Relaxed point defects in Ba3Bi2P4O16 (C2/c)

Each is one defect in a periodic cell, named by the atoms that it adds and removes. Nearby atoms may have rearranged, and its site needn't be the most stable one. Unless it was free, the lattice is the bulk crystal's, which may come from another functional.

Bi in place of one O atom (Ba12Bi9O63P16, charge +1), loosely relaxed in r2SCAN:
100
Lattice="-10.2367 -4.4006 -0.0206 -7.2322 4.4006 -8.2308 3.0045 -8.8011 -8.2103" pbc="T T T"
O -11.085 -6.753 -15.788
O -6.796 -6.152 -14.785
Ba -9.375 -4.946 -14.676
Ba -5.095 -4.118 -14.485
O -3.165 -6.08 -14.065
O -8.807 -7.531 -13.414
O -11.382 -5.049 -13.009
O -9.359 -2.605 -12.938
O -12.199 -7.511 -12.812
P -12.455 -6.037 -12.675
O -6.936 -3.337 -12.701
P -3.372 -6.229 -12.51
O -3.943 -7.693 -12.45
P -8.048 -2.437 -12.197
O -7.584 -0.935 -12.153
O -4.369 -5.187 -12.049
P -8.677 -7.151 -11.891
O -2.031 -6.136 -11.803
O -9.004 -5.706 -11.665
O -7.2 -7.452 -11.529
O -12.96 -5.735 -11.214
O -9.584 -8.158 -11.128
Bi -4.603 -9.196 -10.762
O -8.286 -2.705 -10.665
Ba -10.82 -3.868 -10.578
Ba -0.652 -8.215 -10.437
Ba -6.519 -4.87 -10.445
Bi -4.731 -0.599 -10.443
Ba -2.016 -3.848 -10.061
Bi -8.302 -9.461 -9.801
O -4.668 -2.815 -9.822
Bi -8.436 -0.482 -9.773
O -5.035 -6.994 -9.61
O -10.452 -1.292 -9.356
O -3.071 -8.37 -9.283
O -13.515 -3.782 -9.344
O -0.108 -5.673 -9.238
O -5.604 1.452 -9.096
O -10.807 -6.161 -8.956
P -3.771 -7.096 -8.726
O -2.946 -5.855 -8.669
O -13.922 -1.304 -8.732
P -14.402 -2.721 -8.601
O -5.744 -9.662 -8.527
O -8.432 -5.302 -8.515
P -5.12 -11.116 -8.386
P -4.868 -2.688 -8.262
O -8.942 -7.734 -8.161
O -5.514 -1.243 -8.192
O -8.984 1.044 -8.179
P -9.539 -6.28 -8.14
P -9.646 2.458 -8.13
O -6.158 -12.108 -7.892
O -5.796 -3.787 -7.79
P -10.39 -1.736 -7.85
P 0.008 -6.129 -7.737
O -10.912 -3.134 -7.72
O -0.498 -7.534 -7.59
O -3.506 -2.721 -7.599
O -8.68 -10.475 -7.539
Bi -6.472 -7.471 -7.516
O -8.908 -1.584 -7.451
O -4.238 -7.422 -7.266
O -14.4 -3.131 -7.096
O -11.206 -0.686 -7.033
O -0.734 -5.109 -6.845
O -9.884 -6.043 -6.626
Bi -6.18 0.446 -6.579
Ba -12.422 -4.929 -6.413
Ba -8.045 -3.859 -6.136
Ba -13.815 -0.54 -5.952
Ba -3.635 -5.038 -5.91
O -6.412 -6.118 -5.75
Bi -9.822 0.416 -5.676
Bi -7.331 -9.523 -5.598
Bi 0.193 -3.664 -5.423
O -4.783 -0.704 -5.345
O -1.897 -3.08 -5.14
O -7.092 -1.522 -5.045
O -12.43 -2.611 -4.752
O -5.172 -3.158 -4.66
O -10.197 -3.773 -4.496
P -5.645 -1.736 -4.548
P -6.511 -6.358 -4.195
O -10.343 -1.246 -4.173
P -11.079 -2.617 -4.066
O -7.167 -7.791 -4.029
O -7.446 -5.301 -3.65
O -5.122 -6.29 -3.602
P -1.874 -2.623 -3.63
O -2.456 -1.255 -3.567
O -0.383 -2.698 -3.224
O -5.617 -1.299 -3.052
O -2.623 -3.708 -2.816
O -11.315 -2.738 -2.502
Ba -9.51 -4.893 -1.993
Ba -5.248 -3.857 -1.863
O -7.775 -2.63 -1.677
O -3.785 -1.891 -0.54
O -1.468 -0.885 -0.444

Bi in place of one O atom (Ba12Bi9O63P16, charge +3), loosely relaxed in r2SCAN:
100
Lattice="-10.2367 -4.4006 -0.0206 -7.2322 4.4006 -8.2308 3.0045 -8.8011 -8.2103" pbc="T T T"
O -12.995 -8.118 -16.017
O -10.79 -6.928 -15.801
O -6.697 -6.072 -14.676
Ba -9.289 -4.972 -14.633
Ba -4.858 -3.843 -14.326
O -8.838 -7.567 -13.514
O -12.13 -4.861 -13.128
O -9.194 -2.413 -12.98
O -12.385 -7.37 -12.65
O -6.983 -3.614 -12.744
O -14.392 -5.829 -12.606
O -7.065 -1.07 -12.569
O -4.237 -7.752 -12.507
P -3.42 -6.425 -12.496
P -12.865 -5.976 -12.306
P -7.815 -2.426 -12.322
P -8.817 -7.141 -12.005
O -9.351 -5.744 -11.893
O -4.228 -5.261 -11.943
O -2.094 -6.574 -11.761
O -7.344 -7.29 -11.557
O -9.612 -8.246 -11.237
Bi -5.408 -0.075 -11.17
Bi -4.634 -9.37 -10.852
Ba -10.581 -3.56 -10.948
O -8.036 -2.524 -10.768
Ba -6.424 -4.974 -10.363
Ba -2.054 -4.429 -10.288
Bi -8.189 -9.292 -9.912
O -13.725 -3.552 -9.857
O -4.404 -2.563 -9.78
Bi -8.378 -0.555 -9.507
O -3.389 -8.243 -9.393
O -10.77 -6.463 -9.392
O 0.068 -5.777 -9.37
Bi -12.846 -5.583 -9.423
O -10.45 -1.273 -9.389
O -5.703 1.59 -9.077
O -5.695 -7.334 -8.921
O -8.701 -5.106 -8.866
P -14.437 -2.658 -8.774
O -13.908 -1.26 -8.806
O -3.66 -5.805 -8.719
P -4.2 -7.201 -8.572
P -9.569 -6.258 -8.44
O -8.813 -7.623 -8.327
P -4.969 -2.535 -8.28
P -4.922 -11.337 -8.24
O -5.783 -1.216 -8.247
O -5.704 -10.004 -8.051
O -8.873 1.105 -8.055
O -5.829 -3.731 -7.979
P -9.507 2.553 -8.011
O -11.099 -3.171 -7.878
P -10.504 -1.793 -7.894
P -0.069 -6.099 -7.846
O -0.659 -7.465 -7.697
O -8.996 -1.702 -7.505
O -14.279 -3.294 -7.352
O -3.685 -2.463 -7.437
O -0.989 -4.952 -7.262
O -8.924 -10.276 -7.234
O -4.11 -7.622 -7.049
O -10.095 -6.054 -6.983
O -11.239 -0.735 -7.045
Bi -6.122 0.492 -6.725
Bi -6.137 -8.325 -6.618
Ba -8.031 -3.914 -6.296
Bi -9.846 -8.186 -6.07
Ba -13.871 -0.496 -6.056
Ba -3.614 -4.93 -5.992
Ba -12.359 -4.81 -6.016
O -6.28 -6.058 -5.853
O -6.121 2.632 -5.804
Bi -9.81 0.477 -5.701
O -4.811 -0.606 -5.317
O -1.565 -3.137 -5.176
O -7.075 -1.639 -4.999
O -12.406 -2.469 -4.652
O -10.163 -3.611 -4.617
O -4.968 -3.067 -4.634
P -5.605 -1.712 -4.555
O -7.372 -7.513 -4.272
P -6.527 -6.159 -4.31
O -10.301 -1.117 -4.072
P -11.022 -2.507 -4.024
O -7.385 -5.022 -3.807
P -1.448 -2.799 -3.656
O -5.176 -6.234 -3.623
O -1.916 -1.385 -3.422
O 0.059 -2.934 -3.279
O -5.615 -1.265 -3.039
O -2.273 -3.842 -2.87
O -11.175 -2.712 -2.477
Ba -3.531 0.408 -2.161
Ba -9.492 -4.83 -2.054
Ba -5.135 -3.812 -1.872
O -7.72 -2.631 -1.59
O -3.629 -1.833 -0.475
O -1.333 -0.785 -0.302

Bi in place of one O atom (Ba12Bi9O63P16, charge +5), loosely relaxed in r2SCAN:
100
Lattice="-10.2367 -4.4006 -0.0206 -7.2322 4.4006 -8.2308 3.0045 -8.8011 -8.2103" pbc="T T T"
O -13.17 -8.074 -16.157
O -11.629 -6.597 -14.873
O -6.795 -6.076 -14.706
Ba -9.235 -4.826 -14.48
Ba -5.047 -3.939 -14.423
O -13.902 -6.097 -13.781
O -8.944 -7.531 -13.478
P -12.428 -6.215 -13.458
O -11.913 -4.794 -13.171
O -9.218 -2.371 -12.933
O -7.066 -3.647 -12.733
O -7.025 -1.101 -12.559
O -12.067 -7.297 -12.486
P -3.445 -6.451 -12.501
O -4.211 -7.819 -12.425
P -7.835 -2.42 -12.287
P -8.909 -7.121 -11.96
O -2.053 -6.566 -11.88
O -4.238 -5.301 -11.914
O -9.414 -5.72 -11.796
O -7.412 -7.271 -11.563
O -9.69 -8.215 -11.177
Bi -5.559 0.098 -11.065
Bi -4.543 -9.413 -10.78
Ba -10.556 -3.543 -10.795
O -8.024 -2.508 -10.731
Ba -6.463 -4.966 -10.353
Ba -2.046 -4.55 -10.293
O -4.727 -2.616 -10.044
Bi -8.227 -9.298 -9.886
Bi -12.953 -5.79 -9.945
O -3.394 -8.117 -9.49
O -13.363 -3.726 -9.537
Bi -8.403 -0.551 -9.456
O 0.01 -5.85 -9.416
O -15.666 -2.803 -9.391
O -10.446 -1.269 -9.275
O -11.005 -6.128 -9.051
O -5.733 -7.284 -8.944
O -8.716 -5.079 -8.816
O -3.721 -5.738 -8.7
P -14.263 -2.728 -8.715
O -13.7 -1.347 -8.693
P -4.236 -7.145 -8.607
P -5.015 -2.395 -8.512
O -9.046 -7.595 -8.362
O -5.855 -1.103 -8.426
O -5.999 -9.923 -8.298
P -9.633 -6.15 -8.302
P -5.172 -11.198 -8.069
O -3.529 -2.066 -8.017
O -8.905 1.09 -8.024
P -9.602 2.501 -8.037
P -0.1 -6.129 -7.887
O -5.625 -3.568 -7.822
P -10.435 -1.766 -7.766
O -0.632 -7.512 -7.686
O -10.961 -3.16 -7.703
O -8.909 -1.635 -7.448
O -8.948 -10.255 -7.31
O -1.036 -5 -7.294
O -14.42 -3.273 -7.272
O -4.126 -7.648 -7.122
O -11.194 -0.734 -6.912
O -9.927 -5.99 -6.785
Bi -6.213 -8.221 -6.656
Bi -6.206 0.386 -6.607
Ba -8.005 -3.908 -6.238
Bi -9.832 -8.268 -6.125
Ba -12.299 -4.824 -6.109
Ba -3.607 -4.991 -5.983
Ba -13.798 -0.74 -5.895
O -6.287 -6.062 -5.791
O -6.26 2.568 -5.83
Bi -9.872 0.553 -5.582
O -4.755 -0.689 -5.36
O -1.558 -3.193 -5.204
O -7.02 -1.647 -5.043
O -4.953 -3.136 -4.659
O -12.388 -2.584 -4.575
P -5.562 -1.773 -4.574
O -10.069 -3.574 -4.529
O -7.251 -7.621 -4.191
P -6.494 -6.205 -4.243
P -10.998 -2.524 -3.955
O -10.387 -1.082 -4
O -7.384 -5.108 -3.709
P -1.487 -2.832 -3.694
O -5.133 -6.256 -3.585
O -1.917 -1.406 -3.49
O 0.04 -2.923 -3.267
O -5.565 -1.329 -3.06
O -2.289 -3.862 -2.889
O -11.135 -2.721 -2.404
Ba -3.501 0.352 -2.177
Ba -9.553 -4.88 -2.066
Ba -5.062 -3.912 -1.938
O -7.123 -2.419 -0.964
O -3.726 -1.927 -0.49
O -1.448 -0.835 -0.372

Bi in place of one O atom (Ba12Bi9O63P16, charge -1), loosely relaxed in r2SCAN:
100
Lattice="-10.2367 -4.4006 -0.0206 -7.2322 4.4006 -8.2308 3.0045 -8.8011 -8.2103" pbc="T T T"
O -13.245 -8.008 -16.133
O -10.989 -6.925 -15.781
O -6.927 -6.241 -14.996
Ba -5.12 -4.371 -14.69
Ba -9.421 -4.961 -14.611
Ba -10.843 -9.296 -14.118
O -3.184 -6.111 -14.023
O -8.839 -7.58 -13.425
O -11.914 -4.711 -13.397
Bi -14.978 -6.009 -13.339
O -7.183 -3.561 -12.894
O -9.55 -2.702 -12.874
O -11.835 -7.191 -12.713
P -12.592 -5.889 -12.637
P -3.393 -6.219 -12.471
O -4.016 -7.645 -12.318
P -8.158 -2.576 -12.277
O -7.681 -1.082 -12.324
O -4.36 -5.128 -12.05
P -8.726 -7.111 -11.919
O -2.039 -6.101 -11.793
O -9.212 -5.696 -11.787
O -7.21 -7.259 -11.643
O -9.518 -8.122 -11.06
O -12.722 -5.507 -11.107
Bi -4.65 -9.216 -10.748
O -8.243 -2.795 -10.722
Bi -4.612 -0.438 -10.601
Ba -6.426 -4.88 -10.36
Ba -10.776 -3.824 -10.449
Ba -2.041 -3.758 -10.059
Bi -8.355 -0.503 -9.918
O -4.691 -2.717 -9.816
Bi -8.301 -9.457 -9.664
O -3.195 -8.231 -9.426
O -0.218 -5.644 -9.391
O -5.409 -7.204 -9.291
O -10.355 -1.292 -9.35
O -13.357 -3.605 -9.232
O -5.534 1.56 -8.913
O -10.745 -6.282 -8.778
O -3.377 -5.723 -8.844
P -3.989 -7.085 -8.7
O -8.406 -5.329 -8.582
O -13.87 -1.196 -8.595
P -14.296 -2.637 -8.496
O -8.971 1.051 -8.41
P -5.056 -11.309 -8.335
O -5.738 -9.891 -8.288
P -4.853 -2.628 -8.26
P -9.712 2.411 -8.342
O -8.809 -7.786 -7.994
P -9.415 -6.322 -8.047
O -5.585 -1.265 -8.042
P -0.141 -6.224 -7.928
O -8.84 -10.698 -7.774
O -0.771 -7.584 -7.846
O -5.713 -3.793 -7.792
P -10.256 -1.705 -7.836
O -10.718 -3.128 -7.688
O -3.47 -2.636 -7.627
O -8.786 -1.509 -7.441
O -4.027 -7.462 -7.197
O -0.79 -5.211 -6.963
O -14.301 -3.097 -6.993
O -11.125 -0.693 -7.028
Bi -6.212 -8.21 -6.711
Bi -6.098 0.435 -6.667
O -9.678 -6.022 -6.529
Ba -12.309 -4.923 -6.437
Ba -7.927 -3.858 -6.193
Ba -3.639 -5.005 -5.948
Bi -9.819 0.462 -5.651
O -6.307 -6.159 -5.601
Bi 0.351 -3.815 -5.573
O -1.792 -3.096 -5.253
O -4.74 -0.594 -5.246
O -7.046 -1.494 -5.084
O -5.063 -3.069 -4.695
O -12.362 -2.555 -4.732
O -10.112 -3.686 -4.514
P -5.617 -1.683 -4.545
O -10.284 -1.174 -4.14
P -6.48 -6.156 -4.038
P -11.009 -2.556 -4.045
O -7.346 -7.381 -3.686
O -7.251 -4.889 -3.666
P -1.76 -2.692 -3.748
O -2.264 -1.29 -3.622
O -5.095 -6.18 -3.415
O -0.281 -2.85 -3.298
O -2.562 -3.762 -2.952
O -5.666 -1.303 -3.032
O -11.244 -2.716 -2.492
Ba -3.669 0.553 -2.391
Ba -9.46 -4.966 -2.112
Ba -5.229 -3.879 -1.888
O -7.768 -2.659 -1.655
O -3.834 -1.924 -0.769
O -1.559 -0.887 -0.621

Bi in place of one O atom (Ba12Bi9O63P16, charge -3), loosely relaxed in r2SCAN:
100
Lattice="-10.2367 -4.4006 -0.0206 -7.2322 4.4006 -8.2308 3.0045 -8.8011 -8.2103" pbc="T T T"
O -6.786 -6.206 -14.791
Ba -9.497 -4.934 -14.597
O -3.211 -5.902 -14.089
Ba -5.341 -4.037 -14.074
O -12.172 -5.045 -13.575
O -8.963 -7.418 -13.525
O -14.463 -6.018 -12.959
O -12.391 -7.502 -12.936
O -9.526 -2.581 -12.771
P -12.922 -6.115 -12.739
O -4.003 -7.633 -12.602
O -7.338 -3.795 -12.567
P -3.374 -6.206 -12.55
O -7.404 -1.254 -12.259
P -8.163 -2.606 -12.105
P -9.076 -7.029 -11.98
O -2 -6.154 -11.909
O -9.604 -5.619 -11.886
O -4.351 -5.235 -11.896
O -7.561 -7.096 -11.6
O -9.918 -8.077 -11.311
O -12.814 -5.677 -11.226
Bi -4.673 -0.513 -10.899
Bi -4.503 -9.26 -10.799
O -8.322 -2.753 -10.553
Ba -0.601 -8.264 -10.364
Ba -10.919 -3.871 -10.409
Ba -6.506 -4.941 -10.161
Bi -7.642 -9.459 -10.129
Ba -2.037 -3.956 -9.988
O -4.809 -2.649 -9.96
Bi -8.237 -0.534 -9.74
O -3.044 -7.41 -9.564
O -13.582 -3.794 -9.452
O -10.298 -1.291 -9.366
O -0.186 -5.836 -9.175
O -5.535 -7.381 -9.129
O -5.587 1.704 -9.031
O -13.672 -1.358 -8.759
P -4.115 -6.875 -8.661
O -10.82 -6.317 -8.691
P -14.338 -2.689 -8.656
P -4.283 -11.195 -8.555
O -3.774 -9.737 -8.604
O -4.084 -5.358 -8.613
O -8.55 -5.253 -8.497
P -5.041 -2.435 -8.416
O -5.667 -0.992 -8.382
O -8.681 1.151 -8.232
P -9.469 2.494 -8.125
Bi -6.69 -11.01 -7.873
O -8.805 -7.718 -7.876
P -9.487 -6.314 -7.939
O -6.062 -3.428 -7.916
P -10.313 -1.633 -7.834
O -13.545 1.2 -7.75
P -0.286 -6.14 -7.699
O -10.95 -2.986 -7.656
O -3.694 -2.515 -7.722
O -0.791 -7.552 -7.475
O -8.832 -1.556 -7.419
O -4.065 -7.411 -7.179
O -11.088 -0.476 -7.158
O -14.34 -3.145 -7.145
O -1.163 -4.991 -7.044
O 1.015 -5.977 -6.87
Bi -6.203 -8.205 -6.837
Bi -6.162 0.582 -6.725
Ba -12.385 -5.075 -6.477
O -9.782 -6.029 -6.429
Ba -7.958 -3.837 -6.111
Ba -3.647 -4.953 -5.916
Ba -13.703 -0.673 -5.814
O -6.233 -5.905 -5.737
Bi 0.402 -4.021 -5.734
O -4.862 -0.779 -5.551
Bi -9.956 0.552 -5.516
O -1.657 -3.124 -5.16
O -5.218 -3.207 -4.828
O -10.196 -3.618 -4.702
O -12.676 -3.066 -4.721
O -7.097 -1.551 -4.741
P -5.565 -1.76 -4.564
O -11.058 -1.206 -4.584
O -7.125 -7.69 -4.286
P -6.469 -6.264 -4.248
P -11.291 -2.689 -4.226
P -1.52 -2.739 -3.658
O -7.425 -5.249 -3.647
O -5.126 -6.298 -3.524
O -1.949 -1.315 -3.453
O -0.059 -2.966 -3.226
O -5.149 -1.395 -3.145
O -2.371 -3.788 -2.878
O -11.287 -2.736 -2.663
Ba -9.567 -4.9 -2.196
Ba -4.972 -3.956 -1.957
O -7.385 -2.828 -1.847
O -3.54 -1.907 -0.655
O -1.339 -0.731 -0.258

Bi in place of one O atom (Ba12Bi9O63P16, charge +2, atomic moments summing to 0.8 μB), loosely relaxed in r2SCAN:
100
Lattice="-10.2367 -4.4006 -0.0206 -7.2322 4.4006 -8.2308 3.0045 -8.8011 -8.2103" pbc="T T T"
O -13.141 -8.099 -16.005
O -10.915 -6.94 -15.773
O -6.793 -6.16 -14.781
Ba -9.37 -4.939 -14.695
Ba -5.055 -4.125 -14.481
O -8.83 -7.521 -13.421
O -11.429 -5.007 -13.063
O -9.343 -2.527 -12.987
O -12.187 -7.508 -12.848
O -6.974 -3.399 -12.763
P -12.457 -6.043 -12.707
P -3.379 -6.262 -12.473
O -4.001 -7.702 -12.379
P -8.029 -2.436 -12.245
O -7.432 -0.983 -12.191
O -4.347 -5.177 -12.042
P -8.713 -7.132 -11.904
O -2.042 -6.183 -11.765
O -9.077 -5.695 -11.676
O -7.233 -7.403 -11.531
O -13.036 -5.746 -11.297
O -9.594 -8.159 -11.129
Bi -4.598 -9.224 -10.781
O -8.292 -2.702 -10.718
Ba -6.526 -4.825 -10.557
Ba -10.85 -3.838 -10.594
Bi -4.762 -0.551 -10.527
Ba -0.652 -8.238 -10.414
Ba -2.051 -3.852 -10.082
Bi -8.275 -9.43 -9.851
O -4.7 -2.78 -9.861
Bi -8.428 -0.512 -9.746
O -5.105 -7.019 -9.581
O -13.53 -3.857 -9.371
O -10.452 -1.3 -9.353
O -0.08 -5.629 -9.262
O -3.137 -8.405 -9.21
O -5.587 1.44 -9.104
O -10.828 -6.148 -8.957
P -3.814 -7.101 -8.702
O -2.973 -5.869 -8.725
O -13.828 -1.379 -8.738
P -14.374 -2.764 -8.617
O -8.482 -5.214 -8.489
P -4.923 -2.683 -8.303
P -5.041 -11.328 -8.213
O -8.857 -7.655 -8.24
O -5.613 -1.261 -8.223
O -8.959 1.054 -8.191
P -9.565 -6.252 -8.146
P -9.632 2.463 -8.129
O -5.83 -9.976 -7.962
O -5.835 -3.82 -7.855
P 0.013 -6.105 -7.767
P -10.394 -1.738 -7.844
O -10.908 -3.138 -7.703
O -0.52 -7.499 -7.629
Bi -6.548 -6.842 -7.621
O -3.575 -2.701 -7.609
O -8.677 -10.49 -7.545
O -8.902 -1.576 -7.467
O -4.329 -7.318 -7.247
O -14.399 -3.188 -7.114
O -11.2 -0.684 -7.028
O -0.705 -5.065 -6.882
O -9.876 -6.087 -6.62
Bi -6.182 0.459 -6.628
Ba -12.422 -4.954 -6.391
Bi -6.995 -9.381 -6.123
Ba -8.112 -3.764 -6.053
Ba -13.831 -0.573 -5.985
Ba -3.612 -4.983 -5.882
O -6.175 2.649 -5.821
O -6.423 -5.919 -5.672
Bi -9.844 0.438 -5.663
Bi 0.31 -3.721 -5.422
O -4.847 -0.71 -5.339
O -1.769 -3.111 -5.167
O -7.164 -1.513 -4.896
O -12.459 -2.635 -4.731
O -5.213 -3.148 -4.64
O -10.211 -3.751 -4.475
P -5.68 -1.729 -4.508
O -7.179 -7.762 -4.124
P -6.534 -6.327 -4.142
O -10.404 -1.22 -4.138
P -11.111 -2.612 -4.043
O -5.135 -6.297 -3.57
P -1.793 -2.666 -3.649
O -2.394 -1.303 -3.573
O -7.453 -5.289 -3.539
O -0.303 -2.747 -3.238
O -5.61 -1.286 -3.007
O -2.565 -3.761 -2.867
O -11.343 -2.731 -2.48
Ba -9.537 -4.903 -1.987
Ba -5.242 -3.862 -1.825
O -7.86 -2.563 -1.556
O -3.766 -1.889 -0.546
O -1.467 -0.861 -0.425

Bi in place of one O atom (Ba12Bi9O63P16, charge +4, atomic moments summing to 0.8 μB), loosely relaxed in r2SCAN:
100
Lattice="-10.2367 -4.4006 -0.0206 -7.2322 4.4006 -8.2308 3.0045 -8.8011 -8.2103" pbc="T T T"
O -13.212 -8.071 -16.176
O -11.632 -6.612 -14.914
O -6.791 -6.077 -14.733
Ba -9.243 -4.838 -14.475
Ba -5.076 -3.929 -14.427
O -13.903 -6.12 -13.807
O -8.921 -7.528 -13.478
P -12.427 -6.249 -13.492
O -11.913 -4.835 -13.176
O -9.271 -2.432 -12.934
O -7.125 -3.715 -12.741
O -7.055 -1.177 -12.665
O -12.07 -7.356 -12.551
P -3.441 -6.421 -12.484
O -4.176 -7.81 -12.407
P -7.871 -2.46 -12.322
P -8.898 -7.136 -11.954
O -2.05 -6.496 -11.857
O -4.266 -5.29 -11.908
O -9.403 -5.738 -11.787
O -7.403 -7.286 -11.555
O -9.685 -8.239 -11.194
Bi -5.541 0.001 -11.028
Bi -4.55 -9.427 -10.794
O -8.026 -2.501 -10.758
Ba -10.537 -3.602 -10.704
Ba -6.484 -4.98 -10.341
Ba -2.059 -4.439 -10.222
Bi -13.14 -5.69 -10.092
O -4.816 -2.744 -10.027
Bi -8.255 -9.311 -9.838
O -3.41 -8.13 -9.478
O -15.442 -2.827 -9.504
Bi -8.386 -0.512 -9.529
O -0.033 -5.848 -9.42
O -13.041 -3.665 -9.244
O -10.412 -1.296 -9.244
O -11.015 -6.053 -9.055
O -5.745 -7.281 -8.928
O -8.684 -5.104 -8.791
O -3.727 -5.748 -8.687
P -14.13 -2.709 -8.673
P -4.247 -7.154 -8.597
O -13.655 -1.291 -8.6
P -5.056 -2.4 -8.516
O -5.896 -1.09 -8.492
O -9.097 -7.607 -8.371
O -5.999 -9.921 -8.321
P -9.668 -6.147 -8.315
P -5.194 -11.21 -8.099
O -3.58 -2.007 -8.089
O -8.836 1.144 -8.082
P -9.591 2.519 -8.066
P -0.11 -6.124 -7.886
O -0.625 -7.512 -7.666
O -5.652 -3.519 -7.728
P -10.327 -1.724 -7.72
O -10.747 -3.142 -7.552
O -8.936 -10.246 -7.363
O -8.809 -1.514 -7.424
O -1.046 -5.009 -7.282
O -14.455 -3.22 -7.236
O -4.138 -7.66 -7.112
O -11.138 -0.695 -6.906
O -9.928 -5.997 -6.78
Bi -6.227 -8.226 -6.639
Bi -6.213 0.403 -6.607
Ba -12.312 -4.821 -6.212
Ba -8.04 -3.91 -6.237
Bi -9.87 -8.237 -6.09
Ba -3.626 -5.014 -5.96
O -6.278 -6.077 -5.774
Ba -13.778 -0.739 -5.841
O -6.268 2.58 -5.818
Bi -9.846 0.564 -5.563
O -4.776 -0.705 -5.375
O -1.624 -3.181 -5.259
O -7.036 -1.664 -4.992
O -4.955 -3.143 -4.639
O -12.355 -2.603 -4.59
P -5.567 -1.782 -4.56
O -10.042 -3.607 -4.476
O -7.293 -7.636 -4.215
P -6.514 -6.239 -4.226
O -10.352 -1.102 -4.017
P -10.974 -2.538 -3.947
O -7.379 -5.117 -3.705
P -1.541 -2.793 -3.745
O -2.046 -1.387 -3.564
O -5.163 -6.321 -3.545
O -0.026 -2.853 -3.359
O -5.553 -1.324 -3.049
O -2.325 -3.847 -2.935
O -11.135 -2.718 -2.395
Ba -3.513 0.379 -2.196
Ba -9.545 -4.926 -2.074
Ba -5.048 -3.934 -1.928
O -7.152 -2.453 -1.002
O -3.716 -1.939 -0.515
O -1.474 -0.779 -0.391

Bi in place of one O atom (Ba12Bi9O63P16, charge -2, atomic moments summing to 0.8 μB), loosely relaxed in r2SCAN:
100
Lattice="-10.2367 -4.4006 -0.0206 -7.2322 4.4006 -8.2308 3.0045 -8.8011 -8.2103" pbc="T T T"
O -13.22 -8.04 -16.161
O -10.95 -6.957 -15.853
O -6.822 -6.267 -15.021
Ba -9.402 -4.993 -14.688
Ba -5.106 -4.289 -14.704
Ba -10.79 -9.312 -14.104
O -3.212 -6.086 -14.015
O -11.899 -4.833 -13.521
O -8.791 -7.562 -13.441
Bi -14.982 -5.936 -13.188
O -7.232 -3.56 -12.999
O -11.919 -7.331 -12.885
O -9.638 -2.82 -12.895
P -12.525 -5.968 -12.643
P -3.406 -6.196 -12.464
O -7.868 -1.103 -12.44
O -4.027 -7.621 -12.299
P -8.234 -2.629 -12.344
O -4.369 -5.102 -12.04
P -8.706 -7.105 -11.93
O -2.046 -6.087 -11.794
O -9.204 -5.696 -11.805
O -7.199 -7.256 -11.618
O -12.454 -5.63 -11.159
O -9.513 -8.126 -11.093
O -8.235 -2.84 -10.792
Bi -4.647 -9.231 -10.747
Bi -4.893 -0.405 -10.49
Ba -6.431 -4.875 -10.359
Ba -10.803 -3.824 -10.403
Ba -2.051 -3.74 -10.066
Bi -8.293 -0.484 -10.078
O -4.766 -2.728 -9.78
Bi -8.285 -9.435 -9.675
O -3.193 -8.251 -9.4
O -0.193 -5.638 -9.419
O -5.401 -7.211 -9.314
O -10.403 -1.312 -9.329
O -13.3 -3.608 -9.095
O -3.378 -5.726 -8.869
O -5.498 1.582 -8.807
P -3.992 -7.085 -8.704
O -10.742 -6.269 -8.743
O -8.394 -5.331 -8.568
O -13.842 -1.175 -8.56
O -8.864 1.1 -8.528
P -5.039 -11.339 -8.373
P -14.239 -2.623 -8.422
P -9.633 2.428 -8.377
O -5.728 -9.928 -8.306
P -4.833 -2.674 -8.218
O -8.815 -7.784 -7.988
P -9.407 -6.317 -8.025
O -0.748 -7.562 -7.864
P -0.132 -6.196 -7.946
O -5.502 -1.306 -7.899
O -8.833 -10.642 -7.762
P -10.215 -1.683 -7.838
O -5.692 -3.84 -7.739
O -3.418 -2.737 -7.662
O -10.611 -3.123 -7.606
O -8.749 -1.438 -7.445
O -4.049 -7.435 -7.198
O -0.819 -5.177 -7.017
O -11.088 -0.679 -7.003
O -14.287 -3.041 -6.903
Bi -6.226 -8.266 -6.679
Bi -6.092 0.479 -6.657
O -9.66 -6.021 -6.505
Ba -12.321 -4.91 -6.499
Ba -7.936 -3.82 -6.198
Ba -3.642 -5.021 -5.912
Bi -9.771 0.451 -5.651
Bi 0.321 -3.82 -5.583
O -6.434 -6.284 -5.535
O -1.813 -3.049 -5.313
O -4.75 -0.535 -5.198
O -7.049 -1.472 -5.037
O -5.042 -3.03 -4.738
O -12.334 -2.564 -4.697
O -10.084 -3.696 -4.478
P -5.606 -1.659 -4.532
O -10.257 -1.179 -4.121
P -6.593 -6.145 -3.974
P -10.979 -2.565 -4.015
P -1.853 -2.671 -3.801
O -7.2 -4.763 -3.711
O -2.296 -1.249 -3.671
O -7.623 -7.173 -3.473
O -5.206 -6.265 -3.364
O -0.389 -2.882 -3.298
O -2.687 -3.736 -3.061
O -5.65 -1.316 -3.008
O -11.212 -2.711 -2.461
Ba -3.672 0.572 -2.403
Ba -9.407 -5.033 -2.134
Ba -5.202 -3.887 -1.868
O -7.773 -2.686 -1.695
O -3.779 -1.912 -0.764
O -1.529 -0.819 -0.636
